Relaxed surfaces of Rh6ZnAl5 (Immm)

Miller indices refer to the conventional cell with roughly a = 4.2 Å, b = 6.0 Å, c = 12.6 Å. A slab's termination, or an adsorbate's site, needn't be the most stable one. Unless it was free, the lattice is the bulk crystal's, which may come from another functional.

A (001) slab with H2O added as an adsorbate (Al20H2ORh24Zn4), relaxed in r2SCAN with the first 32 atoms held:
51
Lattice="4.2091 5.9552 0 -4.2091 5.9552 0 0 0 24.8743" pbc="T T F"
Zn -2.105 5.955 5.82
Zn 2.105 5.955 5.82
Al -2.105 2.978 5.922
Al 2.105 2.978 5.922
Rh 0 1.502 6.021
Rh 0 4.453 6.021
Rh 0 7.457 6.021
Rh 0 10.408 6.021
Al 0 0 8.004
Al 0 2.978 8.012
Al 0 5.955 8.004
Al 0 8.933 8.012
Rh -2.105 4.465 8.066
Rh 2.105 4.465 8.066
Rh -2.105 7.446 8.066
Rh 2.105 7.446 8.066
Rh 0 1.48 10.11
Al -2.105 2.978 10.141
Al 2.105 2.978 10.141
Rh 0 4.476 10.11
Al -2.105 5.955 10.13
Al 2.105 5.955 10.13
Rh 0 7.435 10.11
Rh 0 10.431 10.11
Al 0 0 12.233
Zn 0 2.978 12.233
Rh -2.105 4.486 12.233
Rh 2.105 4.486 12.233
Al 0 5.955 12.233
Rh -2.105 7.425 12.233
Rh 2.105 7.425 12.233
Zn 0 8.933 12.233
Rh 0.001 1.488 14.339
Al -2.099 2.978 14.345
Al 2.1 2.978 14.349
Rh 0.001 4.468 14.339
Al -2.105 5.958 14.35
Al 2.104 5.952 14.35
Rh -0.002 7.436 14.317
Rh -0.002 10.43 14.317
Rh -2.109 4.474 16.35
Rh 2.1 7.436 16.35
Rh 2.106 4.468 16.359
Rh -2.103 7.442 16.359
Al 0 5.958 16.47
Al 0.007 8.933 16.473
Al 0 11.908 16.47
Al 0.008 2.978 16.648
O -0.241 2.978 18.727
H -0.814 2.206 18.882
H -0.814 3.75 18.882

A (001) slab with H2O added as an adsorbate (Al20H2ORh24Zn4), relaxed in r2SCAN with the first 32 atoms held:
51
Lattice="4.2091 5.9552 0 -4.2091 5.9552 0 0 0 24.8743" pbc="T T F"
Zn -2.105 5.955 5.82
Zn 2.105 5.955 5.82
Al -2.105 2.978 5.922
Al 2.105 2.978 5.922
Rh 0 1.502 6.021
Rh 0 4.453 6.021
Rh 0 7.457 6.021
Rh 0 10.408 6.021
Al 0 0 8.004
Al 0 2.978 8.012
Al 0 5.955 8.004
Al 0 8.933 8.012
Rh -2.105 4.465 8.066
Rh 2.105 4.465 8.066
Rh -2.105 7.446 8.066
Rh 2.105 7.446 8.066
Rh 0 1.48 10.11
Al -2.105 2.978 10.141
Al 2.105 2.978 10.141
Rh 0 4.476 10.11
Al -2.105 5.955 10.13
Al 2.105 5.955 10.13
Rh 0 7.435 10.11
Rh 0 10.431 10.11
Al 0 0 12.233
Zn 0 2.978 12.233
Rh -2.105 4.486 12.233
Rh 2.105 4.486 12.233
Al 0 5.955 12.233
Rh -2.105 7.425 12.233
Rh 2.105 7.425 12.233
Zn 0 8.933 12.233
Rh -0.001 1.477 14.321
Al -2.104 2.982 14.342
Rh 0.022 4.474 14.328
Rh 0.001 7.434 14.319
Rh -0.021 10.43 14.332
Al 2.105 2.98 14.363
Al -2.105 5.95 14.356
Al 2.105 5.951 14.376
Al -0.02 2.97 16.447
Rh -2.104 4.466 16.359
Rh 2.104 4.465 16.444
Al -0.023 5.963 16.443
Rh -2.106 7.442 16.373
Rh 2.104 7.45 16.369
Al -4.188 5.96 16.461
Al 0.019 8.926 16.454
O 2.139 4.36 18.842
H 2.042 3.402 18.927
H 1.289 4.724 19.117

A (001) slab with H2O added as an adsorbate (Al20H2ORh24Zn4), relaxed in r2SCAN with the first 32 atoms held:
51
Lattice="4.2091 5.9552 0 -4.2091 5.9552 0 0 0 24.8743" pbc="T T F"
Al 0 0 5.9
Al 0 2.978 5.889
Al 0 5.955 5.9
Al 0 8.933 5.889
Rh -2.105 4.464 6.011
Rh 2.105 4.464 6.011
Rh -2.105 7.446 6.011
Rh 2.105 7.446 6.011
Rh 0 1.48 8.049
Al -2.105 2.978 8.03
Al 2.105 2.978 8.03
Rh 0 4.475 8.049
Al -2.105 5.955 8.016
Al 2.105 5.955 8.016
Rh 0 7.435 8.049
Rh 0 10.43 8.049
Al 0 0 10.141
Zn 0 2.978 10.141
Rh -2.105 4.486 10.141
Rh 2.105 4.486 10.141
Al 0 5.955 10.141
Rh -2.105 7.425 10.141
Rh 2.105 7.425 10.141
Zn 0 8.933 10.141
Al -2.105 2.978 12.233
Al 2.105 2.978 12.233
Al -2.105 5.955 12.245
Al 2.105 5.955 12.245
Rh 0 1.48 12.264
Rh 0 4.476 12.264
Rh 0 7.435 12.264
Rh 0 10.431 12.264
Rh -2.085 4.465 14.312
Rh 2.087 4.465 14.316
Rh -2.104 7.446 14.304
Rh 2.103 7.445 14.305
Al 0 2.985 14.378
Al 0 5.95 14.39
Al 0.001 8.936 14.358
Al 0.001 11.907 14.367
Rh -0.002 10.407 16.344
Rh -0.003 1.502 16.354
Rh -0.005 4.457 16.432
Rh -0.003 7.465 16.359
Al -2.094 8.927 16.444
Al 2.09 8.929 16.438
Zn -2.121 5.963 16.542
Zn 2.115 5.962 16.553
O 0.075 4.541 18.826
H -0.348 3.7 19.042
H -0.575 5.222 19.037
